Relaxed crystal structures

Mo2Al (P-3m1), relaxed in r2SCAN:
{"group": "P-3m1", "cell": {"a": 4.421, "c": 2.714}, "sites": [["Mo", "2d", "1/3", "2/3", 0.3771], ["Al", "1a", 0, 0, 0]]}

Mo2Ga (P-3m1), relaxed in r2SCAN:
{"group": "P-3m1", "cell": {"a": 4.418, "c": 2.717}, "sites": [["Mo", "2d", "1/3", "2/3", 0.3734], ["Ga", "1a", 0, 0, 0]]}

W2Ga (P-3m1), relaxed in r2SCAN:
{"group": "P-3m1", "cell": {"a": 4.438, "c": 2.723}, "sites": [["W", "2d", "1/3", "2/3", 0.3528], ["Ga", "1a", 0, 0, 0]]}

Mo2In (P-3m1), relaxed in r2SCAN:
{"group": "P-3m1", "cell": {"a": 4.58, "c": 2.823}, "sites": [["Mo", "2d", "1/3", "2/3", 0.3893], ["In", "1a", 0, 0, 0]]}

W2In (P-3m1), relaxed in r2SCAN:
{"group": "P-3m1", "cell": {"a": 4.598, "c": 2.813}, "sites": [["W", "2d", "1/3", "2/3", 0.3785], ["In", "1a", 0, 0, 0]]}
